Relaxed surfaces of Ta5Mo4Mn (P4/mmm)

Miller indices refer to the conventional cell with roughly a = 3.2 Å, c = 16.0 Å. A slab's termination, or an adsorbate's site, needn't be the most stable one. Unless it was free, the lattice is the bulk crystal's, which may come from another functional.

A (111) slab (10 Mn, 40 Mo and 50 Ta atoms), relaxed in r2SCAN:
100
Lattice="4.5022 0 0 0 32.2368 0 0 0 26.0451" pbc="T T F"
Ta 0 0.207 7.65
Mo 2.251 1.715 7.732
Mo 0 17.923 7.843
Ta 0 3.29 7.975
Ta 2.251 19.503 7.97
Mo 2.251 4.881 8.159
Mo 0 20.992 8.172
Ta 0 6.446 8.524
Ta 2.251 22.611 8.52
Mn 2.251 7.882 8.889
Ta 0 9.372 8.93
Mn 0 24.007 8.898
Ta 2.251 25.515 8.931
Mo 2.251 10.999 8.987
Mo 0 27.138 9
Ta 0 12.58 9.227
Ta 2.251 28.7 9.242
Mo 2.251 14.201 9.371
Mo 0 30.322 9.409
Ta 0 15.784 9.627
Ta 2.251 31.902 9.625
Mo 2.251 17.395 9.732
Mo 0 1.308 9.91
Ta 2.251 2.909 10.132
Ta 0 19.026 10.128
Mo 0 4.504 10.368
Mo 2.251 20.618 10.356
Ta 2.251 6.097 10.645
Ta 0 22.224 10.638
Mn 0 7.592 10.851
Mn 2.251 23.714 10.859
Ta 2.251 9.092 11.052
Ta 0 25.222 11.06
Mo 0 10.706 11.212
Mo 2.251 26.829 11.229
Ta 2.251 12.304 11.41
Ta 0 28.429 11.429
Mo 0 13.901 11.608
Mo 2.251 30.016 11.671
Ta 2.251 15.493 11.843
Ta 0 31.605 11.924
Mo 0 17.074 12.086
Mo 2.251 0.957 12.159
Ta 0 2.573 12.384
Ta 2.251 18.678 12.36
Mo 2.251 4.16 12.601
Mo 0 20.271 12.587
Ta 0 5.774 12.819
Ta 2.251 21.893 12.815
Mn 2.251 7.273 13.023
Mn 0 23.392 13.023
Ta 0 8.772 13.226
Ta 2.251 24.89 13.23
Mo 2.251 10.387 13.444
Mo 0 26.512 13.458
Ta 0 11.974 13.661
Ta 2.251 28.105 13.685
Mo 2.251 13.59 13.887
Mo 0 29.71 13.959
Ta 0 15.178 14.121
Ta 2.251 31.29 14.202
Mo 0 0.646 14.437
Mo 2.251 16.768 14.374
Ta 2.251 2.242 14.636
Ta 0 18.355 14.616
Mo 0 3.84 14.833
Mo 2.251 19.955 14.816
Ta 2.251 5.455 14.993
Ta 0 21.562 14.985
Mn 0 6.955 15.194
Mn 2.251 23.069 15.186
Ta 2.251 8.45 15.401
Ta 0 24.56 15.407
Mo 0 10.042 15.677
Mo 2.251 26.165 15.689
Ta 2.251 11.637 15.913
Ta 0 27.757 15.917
Mo 0 13.238 16.135
Mo 2.251 29.388 16.313
Ta 2.251 14.881 16.42
Ta 0 30.999 16.418
Mo 0 16.461 16.636
Mo 2.251 0.345 16.674
Ta 0 1.966 16.818
Ta 2.251 18.083 16.803
Mo 0 19.646 17.045
Mo 2.251 3.548 17.058
Ta 0 5.174 17.116
Ta 2.251 21.268 17.114
Mn 0 22.776 17.147
Mn 2.251 6.665 17.156
Ta 0 8.101 17.521
Ta 2.251 24.172 17.525
Mo 2.251 9.665 17.887
Mo 0 25.791 17.873
Ta 0 11.256 18.07
Ta 2.251 27.28 18.075
Mo 0 28.86 18.202
Mo 2.251 12.831 18.313
Ta 0 14.339 18.395

A (113) slab (10 Mn, 40 Mo and 50 Ta atoms), relaxed in r2SCAN:
100
Lattice="4.5022 0 0 0 34.6608 0 0 0 25.2657" pbc="T T F"
Ta 0 0.094 7.667
Mo 2.251 12.058 7.877
Mo 0 29.402 7.895
Mo 2.251 1.548 8.122
Ta 2.251 6.916 8.228
Mo 0 18.925 8.243
Ta 0 24.257 8.239
Ta 0 13.538 8.35
Ta 2.251 30.868 8.357
Ta 0 2.995 8.711
Mn 0 8.157 8.843
Ta 2.251 20.396 8.757
Mo 2.251 14.967 8.86
Mn 2.251 25.507 8.854
Mo 0 32.298 8.9
Ta 2.251 9.608 9.193
Ta 0 26.961 9.199
Mo 2.251 4.495 9.304
Mo 0 21.809 9.319
Ta 0 16.478 9.481
Ta 2.251 33.808 9.482
Mo 0 11.125 9.61
Mo 2.251 28.471 9.632
Ta 0 5.946 9.962
Mo 2.251 17.958 9.989
Ta 2.251 23.312 9.965
Mo 0 0.625 10.127
Ta 2.251 12.601 10.36
Ta 0 29.943 10.379
Mn 2.251 7.337 10.592
Mn 0 24.673 10.602
Ta 2.251 2.124 10.741
Ta 0 19.441 10.735
Mo 0 14.091 10.921
Mo 2.251 31.412 10.965
Ta 0 8.717 11.218
Ta 2.251 26.06 11.222
Mo 2.251 20.91 11.346
Mo 0 3.592 11.354
Ta 2.251 15.588 11.536
Ta 0 32.901 11.606
Mo 2.251 10.219 11.792
Mo 0 27.561 11.809
Ta 2.251 5.085 12.006
Ta 0 22.413 12.002
Mo 0 17.059 12.158
Mo 2.251 34.379 12.21
Ta 0 11.702 12.426
Ta 2.251 29.047 12.45
Mn 0 6.472 12.633
Mn 2.251 23.803 12.633
Ta 0 1.242 12.839
Ta 2.251 18.558 12.816
Mo 2.251 13.226 13.055
Mo 0 30.546 13.108
Ta 2.251 7.86 13.26
Ta 0 25.192 13.263
Mo 2.251 2.725 13.473
Mo 0 20.044 13.457
Ta 0 14.704 13.659
Ta 2.251 32.017 13.73
Mo 0 9.353 13.912
Mo 2.251 26.696 13.92
Ta 0 4.227 14.048
Ta 2.251 21.545 14.044
Mo 2.251 16.193 14.3
Mo 0 33.514 14.344
Ta 2.251 10.82 14.525
Ta 0 28.164 14.53
Mn 2.251 5.608 14.673
Mn 0 22.932 14.664
Ta 2.251 0.343 14.906
Ta 0 17.663 14.886
Mo 0 12.319 15.139
Ta 0 6.999 15.304
Ta 2.251 24.293 15.301
Mo 2.251 29.647 15.277
Mo 2.251 19.134 15.634
Mo 0 1.82 15.655
Ta 2.251 13.798 15.783
Ta 0 31.127 15.785
Mo 0 25.797 15.947
Mo 2.251 8.449 15.962
Ta 2.251 3.337 16.073
Ta 0 20.644 16.066
Mn 0 4.788 16.422
Mo 0 15.308 16.365
Mn 2.251 22.098 16.412
Mo 2.251 32.638 16.406
Ta 2.251 27.209 16.509
Ta 0 9.949 16.555
Ta 2.251 16.737 16.908
Ta 0 34.067 16.916
Ta 2.251 6.029 17.038
Ta 0 23.348 17.027
Mo 0 28.68 17.023
Mo 2.251 11.397 17.144
Mo 2.251 0.886 17.389
Mo 0 18.203 17.37
Ta 0 12.85 17.599

A (107) slab (6 Mn, 24 Mo and 30 Ta atoms), relaxed in r2SCAN:
60
Lattice="3.1835 0 0 0 27.4106 0 0 0 25.7464" pbc="T T F"
Ta 0 7.561 7.602
Mo 1.592 9.666 7.793
Mo 1.592 21.073 7.947
Ta 0 11.928 8.166
Ta 0 23.35 8.201
Mo 1.592 14.182 8.46
Mn 1.592 25.331 8.653
Ta 0 0.168 8.791
Ta 0 16.415 8.879
Mo 1.592 2.451 8.974
Mo 1.592 18.713 9.234
Ta 0 4.656 9.312
Mo 1.592 7.024 9.61
Ta 0 9.318 10.039
Ta 0 20.871 10.018
Mo 1.592 11.578 10.328
Mn 1.592 22.937 10.304
Ta 0 25.068 10.62
Ta 0 13.829 10.679
Mo 1.592 27.364 10.925
Mo 1.592 16.087 11.045
Ta 0 2.195 11.247
Mo 1.592 4.429 11.543
Ta 0 18.28 11.568
Ta 0 6.679 11.902
Mn 1.592 20.388 12.08
Mo 1.592 8.947 12.244
Ta 0 22.548 12.47
Ta 0 11.225 12.587
Mo 1.592 24.76 12.838
Mo 1.592 13.473 12.908
Ta 0 27.008 13.159
Ta 0 15.685 13.276
Mo 1.592 1.875 13.503
Mn 1.592 17.844 13.667
Ta 0 4.143 13.844
Mo 1.592 6.393 14.204
Ta 0 19.952 14.179
Ta 0 8.627 14.5
Mo 1.592 22.145 14.701
Mo 1.592 10.869 14.821
Ta 0 13.165 15.126
Ta 0 24.403 15.067
Mn 1.592 15.295 15.442
Mo 1.592 26.655 15.419
Ta 0 1.504 15.708
Ta 0 17.362 15.728
Mo 1.592 3.798 16.136
Ta 0 6.166 16.435
Mo 1.592 19.52 16.513
Mo 1.592 8.371 16.772
Ta 0 21.818 16.867
Ta 0 10.654 16.955
Mn 1.592 12.902 17.094
Mo 1.592 24.051 17.287
Ta 0 14.883 17.546
Ta 0 26.305 17.58
Mo 1.592 17.16 17.799
Mo 1.592 1.156 17.954
Ta 0 3.261 18.144

A (111) slab (5 Mn, 20 Mo and 25 Ta atoms), relaxed in r2SCAN with the first 19 atoms held:
50
Lattice="4.5022 0 0 2.2511 16.1184 0 0 0 25.8175" pbc="T T F"
Ta 2.251 5.474 10.811
Mn 4.502 6.959 11.02
Ta 2.251 8.443 11.229
Mo 4.502 10.045 11.455
Ta 2.251 11.642 11.68
Mo 4.502 13.256 11.908
Ta 2.251 14.861 12.134
Mo 2.251 0.348 12.361
Ta 4.502 1.961 12.588
Mo 2.251 3.558 12.814
Ta 4.502 5.16 13.04
Mn 2.251 6.644 13.249
Ta 4.502 8.129 13.458
Mo 2.251 9.731 13.684
Ta 4.502 11.328 13.91
Mo 2.251 12.941 14.137
Ta 4.502 14.546 14.363
Mo 4.502 0.033 14.59
Ta 2.251 1.647 14.817
Mo 4.502 14.061 7.664
Ta 2.251 15.647 7.736
Mo 2.251 1.023 7.907
Ta 4.502 2.661 8.156
Mo 2.251 4.219 8.335
Ta 4.502 5.802 8.703
Mn 2.251 7.234 9.064
Ta 4.502 8.742 9.124
Mo 2.251 10.362 9.217
Ta 4.502 11.927 9.473
Mo 2.251 13.567 9.533
Ta 4.502 15.197 9.917
Mo 4.502 0.681 10.1
Ta 2.251 2.293 10.334
Mo 4.502 3.876 10.565
Mo 4.502 3.225 15.037
Ta 2.251 4.838 15.216
Mn 4.502 6.327 15.425
Ta 2.251 7.825 15.637
Mo 4.502 9.42 15.896
Ta 2.251 11.056 16.194
Mo 4.502 12.65 16.399
Ta 2.251 14.266 16.562
Mo 4.502 15.823 16.823
Ta 4.502 1.34 16.993
Mo 2.251 2.914 17.265
Ta 4.502 4.516 17.341
Mn 2.251 6.004 17.385
Ta 4.502 7.46 17.734
Mo 2.251 9.014 18.065
Ta 4.502 10.528 18.166

A (001) slab (1 Mn, 4 Mo and 5 Ta atoms), relaxed in r2SCAN with the first 4 atoms held:
10
Lattice="3.1835 0 0 0 3.1835 0 0 0 29.3613" pbc="T T F"
Ta 0 0 12.18
Mo 1.592 1.592 13.809
Ta 0 0 15.43
Mo 1.592 1.592 17.051
Mn 1.592 1.592 7.702
Ta 0 0 8.895
Mo 1.592 1.592 10.578
Ta 0 0 18.66
Mo 1.592 1.592 20.345
Ta 0 0 21.763

A (102) slab (8 Mn, 32 Mo and 40 Ta atoms), relaxed in r2SCAN:
80
Lattice="3.1835 0 0 0 34.3671 0 0 0 26.7276" pbc="T T F"
Mn 1.592 6.666 7.932
Ta 0 11.711 7.908
Ta 0 28.907 7.916
Mo 1.592 16.908 8.145
Mo 1.592 34.104 8.138
Ta 0 4.847 8.491
Mo 1.592 9.759 8.587
Mo 1.592 26.944 8.613
Ta 0 22.025 8.687
Ta 0 14.929 8.868
Ta 0 32.11 8.853
Mo 1.592 2.75 9.16
Mo 1.592 20.03 9.206
Ta 0 7.611 9.569
Ta 0 24.871 9.594
Mo 1.592 12.728 9.742
Mo 1.592 29.92 9.747
Ta 0 17.871 10.041
Ta 0 0.671 10.06
Mn 1.592 5.593 10.506
Mn 1.592 22.816 10.511
Ta 0 10.632 10.73
Ta 0 27.826 10.732
Mo 1.592 15.746 10.942
Mo 1.592 32.931 10.934
Ta 0 3.655 11.32
Ta 0 20.834 11.407
Mo 1.592 8.555 11.617
Mo 1.592 25.729 11.596
Ta 0 13.652 11.87
Ta 0 30.844 11.875
Mo 1.592 1.578 12.15
Mo 1.592 18.759 12.16
Ta 0 6.462 12.469
Ta 0 23.642 12.512
Mo 1.592 11.561 12.782
Mo 1.592 28.744 12.785
Ta 0 16.672 13.027
Ta 0 33.849 13.04
Mn 1.592 4.46 13.343
Mn 1.592 21.65 13.384
Ta 0 9.438 13.7
Ta 0 26.628 13.688
Mo 1.592 14.549 13.946
Mo 1.592 31.734 13.942
Ta 0 2.468 14.216
Ta 0 19.648 14.258
Mo 1.592 7.351 14.567
Mo 1.592 24.532 14.578
Ta 0 12.458 14.857
Ta 0 29.633 14.852
Mo 1.592 0.381 15.132
Mo 1.592 17.555 15.111
Ta 0 5.276 15.321
Ta 0 22.455 15.407
Mo 1.592 10.364 15.785
Mo 1.592 27.546 15.794
Ta 0 15.478 15.997
Ta 0 32.651 15.996
Mn 1.592 3.294 16.216
Mn 1.592 20.517 16.222
Ta 0 8.239 16.686
Ta 0 25.439 16.668
Mo 1.592 13.382 16.985
Mo 1.592 30.558 16.981
Ta 0 1.239 17.134
Ta 0 18.499 17.159
Mo 1.592 6.08 17.522
Mo 1.592 23.36 17.568
Ta 0 11.181 17.859
Ta 0 28.367 17.875
Ta 0 4.085 18.04
Mo 1.592 16.351 18.14
Mo 1.592 33.533 18.114
Ta 0 21.263 18.237
Mo 1.592 9.202 18.583
Mo 1.592 26.373 18.589
Ta 0 14.399 18.819
Mn 1.592 19.444 18.795
Ta 0 31.57 18.812

A (212) slab (8 Mn, 32 Mo and 40 Ta atoms), relaxed in r2SCAN with the first 30 atoms held:
80
Lattice="7.1185 0 0 1.4237 16.2125 0 0 0 26.0027" pbc="T T F"
Ta 1.424 14.263 10.977
Mn 6.407 9.481 11.107
Ta 4.271 4.7 11.237
Mo 3.559 15.992 11.392
Ta 1.424 11.082 11.545
Mo 6.407 6.413 11.655
Ta 4.271 1.5 11.808
Mo 3.559 12.8 11.961
Ta 1.424 8.131 12.071
Mo 6.407 3.221 12.224
Ta 5.695 14.513 12.379
Mn 3.559 9.732 12.509
Ta 1.424 4.95 12.639
Mo 6.407 0.029 12.794
Ta 5.695 11.332 12.946
Mo 3.559 6.663 13.056
Ta 1.424 1.75 13.21
Mo 7.83 13.05 13.363
Ta 5.695 8.381 13.473
Mo 3.559 3.471 13.626
Ta 2.847 14.763 13.781
Mn 7.83 9.982 13.91
Ta 5.695 5.2 14.04
Mo 3.559 0.279 14.195
Ta 2.847 11.582 14.348
Mo 0.712 6.913 14.458
Ta 5.695 2 14.611
Mo 4.983 13.3 14.765
Ta 2.847 8.631 14.875
Mo 0.712 3.721 15.027
Mo 0.722 5.593 7.646
Ta 5.805 0.701 7.793
Mo 4.993 11.964 7.933
Mo 0.729 2.437 8.105
Ta 2.776 7.375 8.147
Ta 7.083 13.675 8.289
Ta 2.804 4.196 8.448
Mn 5.027 9.019 8.629
Mo 2.084 15.469 8.551
Mo 4.943 5.885 8.791
Ta 7.096 10.562 8.851
Ta 2.802 0.974 8.977
Mo 2.147 12.263 9.084
Mo 4.97 2.685 9.329
Ta 7.067 7.613 9.309
Ta 4.236 13.979 9.53
Ta 7.109 4.445 9.818
Mn 2.084 9.219 9.83
Mo 6.407 15.743 9.943
Ta 4.261 10.847 10.166
Mo 2.145 6.148 10.267
Ta 7.132 1.255 10.422
Mo 6.415 12.55 10.562
Ta 4.281 7.898 10.714
Mo 2.152 2.969 10.794
Ta 7.112 15.02 15.193
Mn 4.965 10.203 15.266
Ta 2.837 5.438 15.425
Mo 0.702 0.531 15.614
Ta 7.094 11.815 15.651
Mo 4.987 7.143 15.89
Ta 2.849 2.239 16.026
Mo 2.13 13.554 16.195
Ta 7.146 8.864 16.267
Mo 4.984 3.984 16.511
Mn 2.172 10.505 16.587
Ta 4.307 15.29 16.639
Ta 7.171 5.694 16.859
Mo 4.995 0.807 17.086
Ta 4.36 12.107 17.077
Mo 2.185 7.409 17.295
Ta 7.153 2.505 17.401
Ta 4.285 9.204 17.493
Mo 6.493 13.828 17.594
Mo 2.12 4.22 17.748
Mn 6.349 10.764 17.695
Ta 1.459 15.594 17.878
Ta 4.155 5.971 18.05
Mo 2.122 1.103 18.231
Ta 1.355 12.211 18.207

A (001) slab (2 Mn, 8 Mo and 10 Ta atoms), relaxed in r2SCAN:
20
Lattice="3.1835 0 0 0 6.367 0 0 0 30.8605" pbc="T T F"
Mn 1.592 4.775 7.763
Ta 0 3.273 8.956
Ta 0 6.277 8.956
Mo 1.592 1.592 10.518
Mo 1.592 4.775 10.61
Ta 0 0.012 12.184
Ta 0 3.172 12.184
Mo 1.592 1.592 13.794
Mo 1.592 4.775 13.823
Ta 0 0 15.43
Ta 0 3.184 15.43
Mo 1.592 1.592 17.037
Mo 1.592 4.775 17.066
Ta 0 3.195 18.676
Ta 0 6.355 18.676
Mo 1.592 1.592 20.25
Mo 1.592 4.775 20.342
Ta 0 0.09 21.905
Ta 0 3.094 21.905
Mn 1.592 1.592 23.098

A (103) slab (4 Mn, 16 Mo and 20 Ta atoms), relaxed in r2SCAN with the first 16 atoms held:
40
Lattice="3.1835 0 0 0 18.5997 0 0 0 25.2937" pbc="T T F"
Mo 1.592 11.487 10.715
Ta 0 2.292 10.778
Ta 0 9.272 11.244
Mo 1.592 0.086 11.313
Mo 1.592 7.071 11.782
Ta 0 16.485 11.851
Ta 0 4.865 12.317
Mo 1.592 14.27 12.38
Mn 1.592 2.761 12.914
Ta 0 12.061 12.914
Mo 1.592 9.853 13.447
Ta 0 0.657 13.51
Ta 0 7.637 13.976
Mo 1.592 17.052 14.045
Mo 1.592 5.436 14.514
Ta 0 14.85 14.583
Ta 0 15.215 7.619
Mn 1.592 5.739 7.862
Mo 1.592 13.16 7.992
Ta 0 3.894 8.178
Mo 1.592 1.72 8.558
Ta 0 10.949 8.572
Mo 1.592 8.785 9.005
Ta 0 18.217 9.127
Ta 0 6.501 9.612
Mo 1.592 15.921 9.596
Ta 0 13.699 10.21
Mn 1.592 4.327 10.272
Ta 0 3.272 14.964
Mo 1.592 12.629 15.113
Mn 1.592 1.169 15.58
Ta 0 10.391 15.675
Mo 1.592 8.148 16.241
Ta 0 17.553 16.181
Ta 0 5.96 16.661
Mo 1.592 15.367 16.793
Mo 1.592 3.76 17.209
Ta 0 13.15 17.269
Ta 0 1.69 17.457
Mo 1.592 11.083 17.688

A (211) slab (8 Mn, 32 Mo and 40 Ta atoms), relaxed in r2SCAN:
80
Lattice="7.1185 0 0 -2.8474 16.0238 0 0 0 25.9782" pbc="T T F"
Mo -0.666 14.353 7.602
Ta 4.356 6.762 7.834
Ta 4.377 3.347 7.908
Mo -0.867 11.155 7.948
Ta 4.272 0.017 8.1
Mo -0.769 5.026 8.306
Ta 1.385 12.877 8.327
Mn -0.68 8.126 8.422
Mo 6.351 1.766 8.512
Ta 1.395 9.653 8.725
Mo 3.56 14.547 8.762
Ta 1.329 6.687 8.957
Mo 3.577 11.352 9.05
Ta 1.334 3.45 9.119
Ta 1.402 0.209 9.351
Mn 3.504 8.228 9.599
Mo 3.559 5.149 9.684
Ta -1.429 13.037 9.708
Mo 3.555 1.918 9.926
Ta -1.444 9.825 10.086
Mo 0.736 14.715 10.263
Ta 5.706 6.826 10.417
Ta 5.692 3.594 10.594
Mo 0.721 11.496 10.561
Ta 5.698 0.373 10.841
Mn 0.731 8.394 10.92
Mo 0.71 5.252 11.135
Ta 2.854 13.17 11.128
Mo 0.702 2.037 11.377
Ta 2.852 9.96 11.461
Ta 2.834 6.936 11.735
Mo -2.147 14.859 11.678
Ta 2.825 3.706 11.993
Mo 4.974 11.651 11.994
Ta 2.834 0.498 12.271
Mn 4.976 8.521 12.327
Mo 4.971 5.386 12.586
Ta 0 13.311 12.555
Mo 4.971 2.168 12.838
Ta -0.009 10.087 12.835
Ta 0.009 7.075 13.143
Mo 2.147 14.995 13.14
Ta 0 3.851 13.423
Mo 2.148 11.776 13.392
Ta 0.013 0.64 13.707
Mn 2.142 8.641 13.651
Mo 2.145 5.512 13.984
Ta 4.294 13.456 13.985
Ta 4.285 10.227 14.243
Mo 2.147 2.303 14.3
Ta 4.267 7.202 14.517
Mo -0.702 15.126 14.601
Mo -0.71 11.91 14.843
Ta 4.265 3.992 14.85
Ta 4.268 0.765 15.138
Mn -0.731 8.768 15.058
Mo -0.721 5.666 15.417
Ta 1.426 13.569 15.384
Ta 1.413 10.336 15.562
Mo 6.383 2.447 15.715
Ta 1.444 7.338 15.892
Mo 3.564 15.245 16.053
Ta 1.429 4.125 16.27
Mo 3.56 12.013 16.294
Mn 3.614 8.934 16.379
Ta 1.445 0.929 16.627
Mo 3.542 5.811 16.928
Ta -1.334 13.713 16.859
Ta -1.329 10.475 17.021
Mo 3.558 2.616 17.216
Ta 5.724 7.51 17.254
Mo 0.767 15.396 17.466
Mn 0.68 9.036 17.557
Ta 5.734 4.286 17.651
Mo 0.769 12.137 17.673
Ta 5.694 1.121 17.878
Mo 0.867 6.007 18.031
Ta 2.762 10.4 18.144
Ta 2.742 13.816 18.07
Mo 0.666 2.809 18.377

A (313) slab (11 Mn, 44 Mo and 55 Ta atoms), relaxed in r2SCAN with the first 42 atoms held:
110
Lattice="10.0671 0 0 1.0067 16.2437 0 0 0 25.671" pbc="T T F"
Mo 8.054 12.588 10.827
Ta 9.06 1.31 10.912
Mo 1.007 6.276 10.997
Ta 3.02 10.999 11.128
Mo 5.034 15.961 11.213
Ta 6.04 4.691 11.297
Mn 8.054 9.526 11.407
Ta 10.067 14.36 11.516
Mo 1.007 3.09 11.6
Ta 3.02 8.053 11.685
Mo 5.034 12.775 11.816
Ta 6.04 1.497 11.901
Mo 8.054 6.463 11.986
Ta 10.067 11.186 12.117
Mo 2.013 16.148 12.203
Ta 3.02 4.878 12.286
Mn 5.034 9.713 12.396
Ta 7.047 14.547 12.506
Mo 8.054 3.277 12.589
Ta 10.067 8.24 12.675
Mo 2.013 12.963 12.805
Ta 3.02 1.685 12.89
Mo 5.034 6.65 12.975
Ta 7.047 11.373 13.106
Mo 8.054 0.092 13.192
Ta 10.067 5.066 13.275
Mn 2.013 9.9 13.385
Ta 4.027 14.734 13.495
Mo 5.034 3.465 13.578
Ta 7.047 8.427 13.664
Mo 9.06 13.15 13.795
Ta 10.067 1.872 13.88
Mo 2.013 6.837 13.965
Ta 4.027 11.56 14.095
Mo 5.034 0.279 14.181
Ta 7.047 5.253 14.264
Mn 9.06 10.087 14.374
Ta 1.007 14.922 14.484
Mo 2.013 3.652 14.567
Ta 4.027 8.614 14.653
Mo 6.04 13.337 14.784
Ta 7.047 2.059 14.869
Ta 2.128 13.581 7.735
Mo 3.004 2.234 7.817
Mn 10.224 8.771 7.877
Ta 5.089 7.483 8.034
Mo 7.02 11.953 8.001
Ta 8.123 0.743 8.088
Mo 9.834 5.665 8.176
Ta 1.997 10.341 8.338
Mo 4.002 15.369 8.295
Ta 4.971 4.053 8.397
Ta 8.995 13.713 8.627
Mo 10.059 2.542 8.663
Ta 1.93 7.453 8.802
Mn 6.982 8.923 8.756
Mo 4.038 12.226 8.789
Ta 4.992 0.938 8.937
Mo 7.044 5.87 8.937
Ta 9.065 10.621 9.169
Mo 1.011 15.566 9.175
Ta 1.976 4.279 9.278
Mo 7.057 2.693 9.541
Mn 3.974 9.131 9.549
Ta 6.031 13.963 9.492
Ta 9.052 7.676 9.75
Mo 1.023 12.405 9.789
Ta 2.018 1.119 9.912
Mo 4.05 6.085 9.937
Ta 6.037 10.826 10.139
Mo 8.065 15.784 10.141
Ta 9.05 4.493 10.306
Mn 1.041 9.355 10.476
Ta 3.032 14.185 10.542
Mo 4.031 2.915 10.588
Ta 6.046 7.877 10.777
Mo 9.058 7.017 14.963
Ta 1.001 11.733 15.002
Mo 2.007 0.454 15.189
Ta 4.018 5.434 15.245
Mn 6.016 10.274 15.368
Ta 8.063 15.108 15.505
Mo 9.047 3.834 15.645
Ta 1.029 8.782 15.618
Mo 3.018 13.523 15.833
Ta 4.021 2.252 15.872
Mo 6.028 7.227 16.002
Ta 8.101 11.954 16.061
Mo 9.055 0.678 16.231
Mn 3.081 10.481 16.235
Ta 1.011 5.654 16.294
Ta 5.072 15.337 16.504
Mo 6.036 4.057 16.605
Ta 8.111 9.013 16.563
Ta 1.046 2.438 16.843
Mo 10.097 13.741 16.823
Ta 5.164 12.199 16.923
Mo 3.026 7.375 16.989
Mn 10.152 10.648 17.004
Mo 6.062 0.867 17.108
Ta 8.113 5.924 17.16
Ta 4.866 9.232 17.395
Ta 2.071 15.561 17.379
Mo 3.052 4.241 17.488
Mo 7.156 13.947 17.615
Ta 7.987 2.624 17.694
Ta 1.975 12.158 17.74
Mo 10.082 7.722 17.769
Mo 3.009 1.142 17.968
Ta 4.951 6.008 18.053
